Relaxed structures from a DFT study of a single Ir adatom at a B step (with a triangular microfacet), with Ni in every second site of its edge, of Ir(111)

They can include metastable forms and reference structures, such as a clean host or a free molecule. Learned potentials proposed many of the starting structures, and made any amorphous part.

A clean slab (Ir94Ni2), relaxed in r2SCAN+rVV10 with the first 48 atoms held:
96
Lattice="10.8442 0 0 0 12.7159 0 0 0 24.9" pbc="T T F"
Ir 0 4.624 2
Ir 2.711 4.624 2
Ir 5.422 4.624 2
Ir 8.133 4.624 2
Ir 1.355 6.936 2.409
Ir 4.066 6.936 2.409
Ir 6.777 6.936 2.409
Ir 9.489 6.936 2.409
Ir 0 9.248 2.817
Ir 2.711 9.248 2.817
Ir 5.422 9.248 2.817
Ir 8.133 9.248 2.817
Ir 1.355 11.56 3.226
Ir 4.066 11.56 3.226
Ir 6.777 11.56 3.226
Ir 9.489 11.56 3.226
Ir 0 1.156 3.635
Ir 2.711 1.156 3.635
Ir 5.422 1.156 3.635
Ir 8.133 1.156 3.635
Ir 1.355 3.468 4.043
Ir 4.066 3.468 4.043
Ir 6.777 3.468 4.043
Ir 9.489 3.468 4.043
Ir 0 5.78 4.452
Ir 2.711 5.78 4.452
Ir 5.422 5.78 4.452
Ir 8.133 5.78 4.452
Ir 1.355 8.092 4.861
Ir 4.066 8.092 4.861
Ir 6.777 8.092 4.861
Ir 9.489 8.092 4.861
Ir 0 10.404 5.27
Ir 2.711 10.404 5.27
Ir 5.422 10.404 5.27
Ir 8.133 10.404 5.27
Ir 1.355 0 5.678
Ir 4.066 0 5.678
Ir 6.777 0 5.678
Ir 9.489 0 5.678
Ir 0 2.312 6.087
Ir 2.711 2.312 6.087
Ir 5.422 2.312 6.087
Ir 8.133 2.312 6.087
Ir 1.355 4.624 6.496
Ir 4.066 4.624 6.496
Ir 6.777 4.624 6.496
Ir 9.489 4.624 6.496
Ir 2.712 6.927 6.872
Ir 5.421 6.927 6.872
Ir 8.134 6.927 6.872
Ir 10.843 6.927 6.872
Ir 1.355 9.23 7.304
Ir 4.066 9.233 7.301
Ir 6.778 9.23 7.304
Ir 9.489 9.233 7.301
Ir 2.712 11.555 7.687
Ir 5.421 11.555 7.687
Ir 8.134 11.556 7.687
Ir 10.843 11.556 7.687
Ir 1.355 1.134 8.111
Ir 4.066 1.148 8.121
Ir 6.778 1.134 8.111
Ir 9.489 1.148 8.121
Ir 2.713 3.44 8.493
Ir 5.42 3.44 8.493
Ir 8.135 3.44 8.493
Ir 10.842 3.44 8.493
Ir 1.355 5.776 8.904
Ir 4.066 5.786 8.923
Ir 6.777 5.776 8.904
Ir 9.489 5.786 8.923
Ir 2.715 8.131 9.405
Ir 5.418 8.131 9.405
Ir 8.137 8.131 9.405
Ir 10.841 8.131 9.405
Ir 1.355 10.442 9.711
Ir 4.066 10.416 9.702
Ir 6.778 10.442 9.711
Ir 9.489 10.415 9.702
Ir 0.002 0 10.111
Ir 2.709 0 10.111
Ir 5.424 0 10.111
Ir 8.132 0 10.111
Ir 1.355 2.317 10.506
Ir 4.066 2.327 10.513
Ir 6.778 2.317 10.506
Ir 9.489 2.327 10.513
Ir 0.005 4.59 10.893
Ir 2.706 4.59 10.893
Ir 5.427 4.59 10.893
Ir 8.128 4.59 10.893
Ir 1.355 6.805 11.23
Ni 4.066 6.801 11.194
Ir 6.778 6.805 11.23
Ni 9.489 6.801 11.194

A clean slab (Ir94Ni2), relaxed in PBEsol with the first 48 atoms held:
96
Lattice="10.834 0 0 0 12.704 0 0 0 24.8766" pbc="T T F"
Ir 0 4.62 1.998
Ir 2.708 4.62 1.998
Ir 5.417 4.62 1.998
Ir 8.125 4.62 1.998
Ir 1.354 6.929 2.406
Ir 4.063 6.929 2.406
Ir 6.771 6.929 2.406
Ir 9.48 6.929 2.406
Ir 0 9.239 2.815
Ir 2.708 9.239 2.815
Ir 5.417 9.239 2.815
Ir 8.125 9.239 2.815
Ir 1.354 11.549 3.223
Ir 4.063 11.549 3.223
Ir 6.771 11.549 3.223
Ir 9.48 11.549 3.223
Ir 0 1.155 3.631
Ir 2.708 1.155 3.631
Ir 5.417 1.155 3.631
Ir 8.125 1.155 3.631
Ir 1.354 3.465 4.04
Ir 4.063 3.465 4.04
Ir 6.771 3.465 4.04
Ir 9.48 3.465 4.04
Ir 0 5.775 4.448
Ir 2.708 5.775 4.448
Ir 5.417 5.775 4.448
Ir 8.125 5.775 4.448
Ir 1.354 8.084 4.856
Ir 4.063 8.084 4.856
Ir 6.771 8.084 4.856
Ir 9.48 8.084 4.856
Ir 0 10.394 5.265
Ir 2.708 10.394 5.265
Ir 5.417 10.394 5.265
Ir 8.125 10.394 5.265
Ir 1.354 0 5.673
Ir 4.063 0 5.673
Ir 6.771 0 5.673
Ir 9.48 0 5.673
Ir 0 2.31 6.081
Ir 2.708 2.31 6.081
Ir 5.417 2.31 6.081
Ir 8.125 2.31 6.081
Ir 1.354 4.62 6.49
Ir 4.063 4.62 6.49
Ir 6.771 4.62 6.49
Ir 9.48 4.62 6.49
Ir -0.001 6.923 6.866
Ir 2.709 6.923 6.866
Ir 5.416 6.923 6.866
Ir 8.126 6.923 6.866
Ir 1.354 9.222 7.298
Ir 4.063 9.225 7.294
Ir 6.771 9.222 7.298
Ir 9.48 9.225 7.294
Ir -0.001 11.545 7.68
Ir 2.709 11.545 7.68
Ir 5.416 11.545 7.68
Ir 8.126 11.545 7.68
Ir 1.354 1.134 8.103
Ir 4.063 1.145 8.111
Ir 6.771 1.134 8.103
Ir 9.48 1.145 8.111
Ir 2.71 3.435 8.485
Ir 5.415 3.435 8.485
Ir 8.127 3.435 8.485
Ir 10.832 3.435 8.485
Ir 1.354 5.768 8.888
Ir 4.063 5.772 8.896
Ir 6.771 5.768 8.888
Ir 9.48 5.772 8.896
Ir 2.714 8.118 9.396
Ir 5.411 8.118 9.396
Ir 8.132 8.118 9.396
Ir 10.828 8.118 9.396
Ir 1.354 10.428 9.699
Ir 4.063 10.407 9.692
Ir 6.771 10.428 9.699
Ir 9.48 10.407 9.692
Ir 0.002 12.702 10.099
Ir 2.707 12.702 10.099
Ir 5.419 12.702 10.099
Ir 8.124 12.702 10.099
Ir 1.354 2.314 10.493
Ir 4.063 2.32 10.502
Ir 6.771 2.314 10.493
Ir 9.48 2.32 10.502
Ir 0 4.588 10.878
Ir 2.708 4.588 10.878
Ir 5.417 4.588 10.878
Ir 8.125 4.588 10.878
Ir 1.354 6.792 11.215
Ni 4.063 6.782 11.164
Ir 6.771 6.792 11.215
Ni 9.48 6.782 11.164

A clean slab (Ir94Ni2), relaxed in RPBE with the first 48 atoms held:
96
Lattice="10.9924 0 0 0 12.8898 0 0 0 25.2404" pbc="T T F"
Ir 0 4.687 2.027
Ir 2.748 4.687 2.027
Ir 5.496 4.687 2.027
Ir 8.244 4.687 2.027
Ir 1.374 7.031 2.442
Ir 4.122 7.031 2.442
Ir 6.87 7.031 2.442
Ir 9.618 7.031 2.442
Ir 0 9.374 2.856
Ir 2.748 9.374 2.856
Ir 5.496 9.374 2.856
Ir 8.244 9.374 2.856
Ir 1.374 11.718 3.27
Ir 4.122 11.718 3.27
Ir 6.87 11.718 3.27
Ir 9.618 11.718 3.27
Ir 0 1.172 3.685
Ir 2.748 1.172 3.685
Ir 5.496 1.172 3.685
Ir 8.244 1.172 3.685
Ir 1.374 3.515 4.099
Ir 4.122 3.515 4.099
Ir 6.87 3.515 4.099
Ir 9.618 3.515 4.099
Ir 0 5.859 4.513
Ir 2.748 5.859 4.513
Ir 5.496 5.859 4.513
Ir 8.244 5.859 4.513
Ir 1.374 8.203 4.927
Ir 4.122 8.203 4.927
Ir 6.87 8.203 4.927
Ir 9.618 8.203 4.927
Ir 0 10.546 5.342
Ir 2.748 10.546 5.342
Ir 5.496 10.546 5.342
Ir 8.244 10.546 5.342
Ir 1.374 0 5.756
Ir 4.122 0 5.756
Ir 6.87 0 5.756
Ir 9.618 0 5.756
Ir 0 2.344 6.17
Ir 2.748 2.344 6.17
Ir 5.496 2.344 6.17
Ir 8.244 2.344 6.17
Ir 1.374 4.687 6.585
Ir 4.122 4.687 6.585
Ir 6.87 4.687 6.585
Ir 9.618 4.687 6.585
Ir -0.001 7.021 6.963
Ir 2.749 7.021 6.963
Ir 5.495 7.021 6.963
Ir 8.245 7.021 6.963
Ir 1.374 9.355 7.401
Ir 4.122 9.358 7.398
Ir 6.87 9.355 7.401
Ir 9.618 9.358 7.398
Ir 2.749 11.714 7.787
Ir 5.495 11.714 7.787
Ir 8.245 11.714 7.787
Ir 10.991 11.714 7.787
Ir 1.374 1.15 8.219
Ir 6.87 1.15 8.219
Ir 4.122 1.162 8.227
Ir 9.618 1.162 8.227
Ir 2.75 3.484 8.605
Ir 5.494 3.484 8.605
Ir 8.246 3.484 8.605
Ir 10.991 3.484 8.605
Ir 1.374 5.854 9.018
Ir 4.122 5.859 9.028
Ir 6.87 5.854 9.018
Ir 9.618 5.859 9.028
Ir 2.753 8.242 9.534
Ir 5.491 8.242 9.534
Ir 8.249 8.242 9.534
Ir 10.987 8.242 9.534
Ir 1.374 10.583 9.837
Ir 4.122 10.559 9.829
Ir 6.87 10.583 9.837
Ir 9.618 10.559 9.829
Ir 0.002 12.886 10.245
Ir 2.746 12.886 10.245
Ir 5.498 12.886 10.245
Ir 8.243 12.886 10.245
Ir 1.374 2.346 10.644
Ir 6.87 2.346 10.644
Ir 4.122 2.355 10.654
Ir 9.618 2.355 10.654
Ir 0.002 4.649 11.037
Ir 2.746 4.649 11.037
Ir 5.498 4.649 11.037
Ir 8.242 4.649 11.037
Ni 4.122 6.884 11.343
Ni 9.618 6.884 11.343
Ir 1.374 6.888 11.381
Ir 6.87 6.888 11.381
